Relaxed crystal structures

HfSnF6 (R-3), relaxed in r2SCAN:
{"group": "R-3", "cell": {"a": 6.105, "c": 15.171}, "sites": [["Hf", "3a", 0, 0, 0], ["Sn", "3b", 0, 0, 0.5], ["F", "18f", 0.2133, 0.301, 0.0761]]}
